Relaxed structures from a DFT study of CO adsorbed on Ir(111), with a quarter layer of O in fcc hollows (2×2)

They can include metastable forms and reference structures, such as a clean host or a free molecule. Learned potentials proposed many of the starting structures, and made any amorphous part.

A slab (CIr64O5), relaxed in r2SCAN+rVV10 with the first 32 atoms held:
70
Lattice="10.8437 0 0 -5.4218 9.3909 0 0 0 25" pbc="T T F"
Ir 0 1.565 5
Ir 2.711 1.565 5
Ir 5.422 1.565 5
Ir 8.133 1.565 5
Ir -1.355 3.913 5
Ir 1.355 3.913 5
Ir 4.066 3.913 5
Ir 6.777 3.913 5
Ir -2.711 6.261 5
Ir 0 6.261 5
Ir 2.711 6.261 5
Ir 5.422 6.261 5
Ir -4.066 8.608 5
Ir -1.355 8.608 5
Ir 1.355 8.608 5
Ir 4.066 8.608 5
Ir 1.355 0.783 7.213
Ir 4.066 0.783 7.213
Ir 6.777 0.783 7.213
Ir 9.488 0.783 7.213
Ir 0 3.13 7.213
Ir 2.711 3.13 7.213
Ir 5.422 3.13 7.213
Ir 8.133 3.13 7.213
Ir -1.355 5.478 7.213
Ir 1.355 5.478 7.213
Ir 4.066 5.478 7.213
Ir 6.777 5.478 7.213
Ir -2.711 7.826 7.213
Ir 0 7.826 7.213
Ir 2.711 7.826 7.213
Ir 5.422 7.826 7.213
Ir -1.355 2.348 9.383
Ir 1.359 2.345 9.394
Ir 4.075 2.346 9.384
Ir 6.781 2.34 9.396
Ir -2.702 4.69 9.377
Ir 0 4.695 9.382
Ir 2.719 4.697 9.38
Ir 5.422 4.692 9.379
Ir -4.063 7.044 9.38
Ir -1.346 7.043 9.396
Ir 4.064 7.044 9.397
Ir 1.359 7.053 9.395
Ir -2.706 9.384 9.384
Ir 0.013 9.383 9.389
Ir 2.704 9.383 9.395
Ir 5.425 9.384 9.381
Ir 0.065 1.6 11.632
Ir 2.646 1.603 11.632
Ir 5.476 1.617 11.629
Ir 8.082 1.612 11.624
Ir 1.358 3.841 11.631
Ir -1.353 3.911 11.559
Ir 4.07 3.913 11.555
Ir 6.78 3.86 11.627
Ir -2.664 6.285 11.628
Ir -0.064 6.281 11.625
Ir 2.774 6.278 11.627
Ir 5.374 6.288 11.631
Ir -1.373 8.535 11.629
Ir 4.083 8.543 11.626
Ir -4.065 8.606 11.555
Ir 1.357 8.608 11.77
O 4.055 0.788 12.823
O 9.498 0.791 12.828
O 1.353 5.463 12.831
O 6.779 5.477 12.848
C 1.364 8.617 13.609
O 1.371 8.624 14.754

A slab (CIr64O5), relaxed in r2SCAN+rVV10 with the first 32 atoms held:
70
Lattice="10.8437 0 0 -5.4218 9.3909 0 0 0 25" pbc="T T F"
Ir 0 1.565 5
Ir 2.711 1.565 5
Ir 5.422 1.565 5
Ir 8.133 1.565 5
Ir -1.355 3.913 5
Ir 1.355 3.913 5
Ir 4.066 3.913 5
Ir 6.777 3.913 5
Ir -2.711 6.261 5
Ir 0 6.261 5
Ir 2.711 6.261 5
Ir 5.422 6.261 5
Ir -4.066 8.608 5
Ir -1.355 8.608 5
Ir 1.355 8.608 5
Ir 4.066 8.608 5
Ir 1.355 0.783 7.213
Ir 4.066 0.783 7.213
Ir 6.777 0.783 7.213
Ir 9.488 0.783 7.213
Ir 0 3.13 7.213
Ir 2.711 3.13 7.213
Ir 5.422 3.13 7.213
Ir 8.133 3.13 7.213
Ir -1.355 5.478 7.213
Ir 1.355 5.478 7.213
Ir 4.066 5.478 7.213
Ir 6.777 5.478 7.213
Ir -2.711 7.826 7.213
Ir 0 7.826 7.213
Ir 2.711 7.826 7.213
Ir 5.422 7.826 7.213
Ir 1.361 2.347 9.399
Ir 4.072 2.349 9.379
Ir 6.782 2.346 9.397
Ir -1.347 2.351 9.384
Ir -2.698 4.694 9.377
Ir 0.004 4.699 9.391
Ir 2.719 4.692 9.373
Ir 5.421 4.691 9.379
Ir -4.057 7.046 9.38
Ir -1.346 7.047 9.436
Ir 1.356 7.043 9.387
Ir 4.071 7.041 9.397
Ir -5.411 9.388 9.379
Ir -2.705 9.388 9.389
Ir 0.004 9.385 9.384
Ir 2.707 9.384 9.382
Ir 0.066 1.603 11.627
Ir 2.655 1.599 11.629
Ir 5.473 1.608 11.632
Ir 8.06 1.604 11.631
Ir 1.354 3.849 11.626
Ir -1.36 3.9 11.561
Ir 4.065 3.913 11.553
Ir 6.775 3.85 11.633
Ir -2.733 6.252 11.603
Ir 2.769 6.287 11.632
Ir 5.363 6.288 11.633
Ir 4.062 8.531 11.625
Ir -4.081 8.61 11.562
Ir 1.379 8.624 11.557
Ir -0.065 6.27 11.738
Ir -1.382 8.546 11.734
O 9.487 0.784 12.816
O 4.059 0.877 12.87
O 1.432 5.423 12.871
O 6.736 5.452 12.873
C -0.631 7.461 13.279
O -0.534 7.521 14.441

A slab (CIr64O5), relaxed in r2SCAN+rVV10 with the first 32 atoms held:
70
Lattice="10.8437 0 0 -5.4218 9.3909 0 0 0 25" pbc="T T F"
Ir 0 1.565 5
Ir 2.711 1.565 5
Ir 5.422 1.565 5
Ir 8.133 1.565 5
Ir -1.355 3.913 5
Ir 1.355 3.913 5
Ir 4.066 3.913 5
Ir 6.777 3.913 5
Ir -2.711 6.261 5
Ir 0 6.261 5
Ir 2.711 6.261 5
Ir 5.422 6.261 5
Ir -4.066 8.608 5
Ir -1.355 8.608 5
Ir 1.355 8.608 5
Ir 4.066 8.608 5
Ir 1.355 0.783 7.213
Ir 4.066 0.783 7.213
Ir 6.777 0.783 7.213
Ir 9.488 0.783 7.213
Ir 0 3.13 7.213
Ir 2.711 3.13 7.213
Ir 5.422 3.13 7.213
Ir 8.133 3.13 7.213
Ir -1.355 5.478 7.213
Ir 1.355 5.478 7.213
Ir 4.066 5.478 7.213
Ir 6.777 5.478 7.213
Ir -2.711 7.826 7.213
Ir 0 7.826 7.213
Ir 2.711 7.826 7.213
Ir 5.422 7.826 7.213
Ir -1.349 2.347 9.386
Ir 1.361 2.345 9.403
Ir 4.069 2.346 9.386
Ir 6.779 2.331 9.403
Ir -2.701 4.69 9.382
Ir 0.004 4.69 9.386
Ir 2.716 4.691 9.383
Ir 5.42 4.69 9.385
Ir -4.062 7.048 9.385
Ir 1.36 7.041 9.386
Ir 4.056 7.049 9.4
Ir -1.34 7.05 9.403
Ir -5.416 9.389 9.383
Ir -2.708 9.389 9.386
Ir 0.009 9.386 9.383
Ir 2.715 9.388 9.386
Ir 0.056 1.597 11.635
Ir 2.657 1.596 11.638
Ir 5.469 1.582 11.631
Ir 8.078 1.595 11.639
Ir 1.356 3.849 11.634
Ir -1.393 3.935 11.561
Ir 4.107 3.933 11.562
Ir 6.776 3.903 11.553
Ir -2.703 6.267 11.553
Ir -0.053 6.293 11.639
Ir 2.767 6.29 11.634
Ir 5.418 6.263 11.551
Ir 4.069 8.546 11.634
Ir -4.063 8.563 11.562
Ir -1.346 8.559 11.63
Ir 1.36 8.606 11.565
O 9.499 0.787 12.845
O 1.357 5.466 12.845
O 4.054 0.79 12.859
O 6.801 4.135 14.803
C 7.386 5.138 14.801
O -2.872 6.141 14.799

A slab (CIr64O5), relaxed in rev-vdW-DF2 with the first 32 atoms held:
70
Lattice="10.9141 0 0 -5.4571 9.4519 0 0 0 25.1625" pbc="T T F"
Ir 0 1.575 5.032
Ir 2.729 1.575 5.032
Ir 5.457 1.575 5.032
Ir 8.186 1.575 5.032
Ir -1.364 3.938 5.032
Ir 1.364 3.938 5.032
Ir 4.092 3.938 5.032
Ir 6.821 3.938 5.032
Ir -2.729 6.302 5.032
Ir 0 6.302 5.032
Ir 2.729 6.302 5.032
Ir 5.457 6.302 5.032
Ir -4.092 8.664 5.032
Ir -1.364 8.664 5.032
Ir 1.364 8.664 5.032
Ir 4.092 8.664 5.032
Ir 1.364 0.788 7.26
Ir 4.092 0.788 7.26
Ir 6.821 0.788 7.26
Ir 9.55 0.788 7.26
Ir 0 3.15 7.26
Ir 2.729 3.15 7.26
Ir 5.457 3.15 7.26
Ir 8.186 3.15 7.26
Ir -1.364 5.514 7.26
Ir 1.364 5.514 7.26
Ir 4.092 5.514 7.26
Ir 6.821 5.514 7.26
Ir -2.729 7.877 7.26
Ir 0 7.877 7.26
Ir 2.729 7.877 7.26
Ir 5.457 7.877 7.26
Ir -1.364 2.363 9.444
Ir 4.1 2.362 9.446
Ir -2.722 4.722 9.439
Ir 0 4.727 9.444
Ir 2.734 4.728 9.441
Ir 5.457 4.724 9.442
Ir -4.091 7.089 9.442
Ir -2.724 9.446 9.446
Ir 5.459 9.446 9.442
Ir 1.368 2.362 9.46
Ir 6.825 2.356 9.463
Ir -1.357 7.09 9.463
Ir 1.366 7.1 9.457
Ir 4.09 7.09 9.464
Ir 0.011 9.445 9.45
Ir 2.72 9.444 9.457
Ir -1.363 3.937 11.633
Ir 4.095 3.939 11.629
Ir -4.092 8.662 11.63
Ir 0.058 1.607 11.705
Ir 2.668 1.611 11.706
Ir 5.504 1.626 11.701
Ir 8.141 1.619 11.697
Ir 1.365 3.873 11.704
Ir 6.822 3.89 11.7
Ir -2.686 6.325 11.7
Ir -0.06 6.318 11.697
Ir 2.787 6.316 11.699
Ir 5.412 6.328 11.704
Ir -1.384 8.599 11.701
Ir 4.11 8.607 11.698
Ir 1.364 8.664 11.836
O 4.082 0.794 12.919
O 9.561 0.796 12.924
O 1.361 5.499 12.925
O 6.823 5.513 12.939
C 1.36 8.666 13.688
O 1.359 8.668 14.841

A slab (CIr64O5), relaxed in vdW-DF2 with the first 32 atoms held:
70
Lattice="11.2731 0 0 -5.6365 9.7628 0 0 0 25.99" pbc="T T F"
Ir 0 1.627 5.198
Ir 2.818 1.627 5.198
Ir 5.637 1.627 5.198
Ir 8.455 1.627 5.198
Ir -1.409 4.068 5.198
Ir 1.409 4.068 5.198
Ir 4.227 4.068 5.198
Ir 7.045 4.068 5.198
Ir -2.818 6.509 5.198
Ir 0 6.509 5.198
Ir 2.818 6.509 5.198
Ir 5.637 6.509 5.198
Ir -4.227 8.949 5.198
Ir -1.409 8.949 5.198
Ir 1.409 8.949 5.198
Ir 4.227 8.949 5.198
Ir 1.409 0.814 7.499
Ir 4.227 0.814 7.499
Ir 7.045 0.814 7.499
Ir 9.864 0.814 7.499
Ir 0 3.254 7.499
Ir 2.818 3.254 7.499
Ir 5.637 3.254 7.499
Ir 8.455 3.254 7.499
Ir -1.409 5.695 7.499
Ir 1.409 5.695 7.499
Ir 4.227 5.695 7.499
Ir 7.045 5.695 7.499
Ir -2.818 8.136 7.499
Ir 0 8.136 7.499
Ir 2.818 8.136 7.499
Ir 5.637 8.136 7.499
Ir 4.235 2.437 9.747
Ir 9.862 2.438 9.744
Ir -2.809 4.876 9.735
Ir 0.001 4.884 9.744
Ir 2.825 4.883 9.741
Ir 5.637 4.88 9.74
Ir -4.226 7.322 9.74
Ir -2.811 9.758 9.747
Ir 5.639 9.756 9.741
Ir 1.41 2.441 9.766
Ir 7.047 2.432 9.765
Ir -1.401 7.326 9.765
Ir 1.412 7.335 9.763
Ir 4.22 7.326 9.765
Ir 0.015 9.754 9.752
Ir 2.808 9.754 9.763
Ir -1.404 4.065 12.002
Ir 4.232 4.066 11.998
Ir -4.223 8.946 11.998
Ir 0.1 1.683 12.107
Ir 2.713 1.688 12.107
Ir 5.728 1.703 12.103
Ir 8.365 1.701 12.098
Ir 1.411 3.954 12.107
Ir 7.05 3.981 12.105
Ir -2.741 6.549 12.104
Ir -0.109 6.549 12.098
Ir 2.924 6.546 12.102
Ir 5.554 6.556 12.109
Ir -1.429 8.832 12.103
Ir 4.248 8.839 12.101
Ir 1.413 8.947 12.274
O 4.216 0.82 13.224
O 9.876 0.823 13.232
O 1.407 5.68 13.233
O 7.046 5.695 13.272
C 1.41 8.948 14.15
O 1.414 8.947 15.305

A slab (CIr64O5), relaxed in RPBE with the first 32 atoms held:
70
Lattice="10.9911 0 0 -5.4956 9.5186 0 0 0 25.34" pbc="T T F"
Ir 0 1.586 5.068
Ir 2.748 1.586 5.068
Ir 5.496 1.586 5.068
Ir 8.244 1.586 5.068
Ir -1.373 3.966 5.068
Ir 1.373 3.966 5.068
Ir 4.121 3.966 5.068
Ir 6.869 3.966 5.068
Ir -2.748 6.346 5.068
Ir 0 6.346 5.068
Ir 2.748 6.346 5.068
Ir 5.496 6.346 5.068
Ir -4.121 8.725 5.068
Ir -1.373 8.725 5.068
Ir 1.373 8.725 5.068
Ir 4.121 8.725 5.068
Ir 1.373 0.794 7.311
Ir 4.121 0.794 7.311
Ir 6.869 0.794 7.311
Ir 9.617 0.794 7.311
Ir 0 3.173 7.311
Ir 2.748 3.173 7.311
Ir 5.496 3.173 7.311
Ir 8.244 3.173 7.311
Ir -1.373 5.553 7.311
Ir 1.373 5.553 7.311
Ir 4.121 5.553 7.311
Ir 6.869 5.553 7.311
Ir -2.748 7.932 7.311
Ir 0 7.932 7.311
Ir 2.748 7.932 7.311
Ir 5.496 7.932 7.311
Ir -1.374 2.379 9.507
Ir 1.378 2.377 9.524
Ir 4.13 2.378 9.508
Ir 6.874 2.371 9.529
Ir -2.741 4.755 9.501
Ir 0 4.76 9.507
Ir 2.754 4.761 9.504
Ir 5.496 4.757 9.504
Ir -4.119 7.139 9.504
Ir -1.364 7.14 9.529
Ir 4.119 7.141 9.53
Ir 1.377 7.151 9.521
Ir -2.742 9.512 9.508
Ir 0.013 9.511 9.514
Ir 2.739 9.51 9.521
Ir 5.497 9.512 9.505
Ir -1.372 3.965 11.708
Ir 4.125 3.966 11.705
Ir -4.12 8.723 11.705
Ir 0.061 1.62 11.785
Ir 2.684 1.623 11.786
Ir 5.544 1.636 11.783
Ir 8.199 1.63 11.779
Ir 1.376 3.897 11.785
Ir 6.871 3.917 11.782
Ir -2.704 6.369 11.782
Ir -0.06 6.363 11.778
Ir 2.807 6.36 11.78
Ir 5.45 6.372 11.786
Ir -1.393 8.659 11.783
Ir 4.139 8.668 11.78
Ir 1.374 8.725 11.954
O 4.104 0.804 13.009
O 9.636 0.807 13.016
O 1.372 5.53 13.016
O 6.871 5.552 13.033
C 1.372 8.727 13.806
O 1.368 8.728 14.966
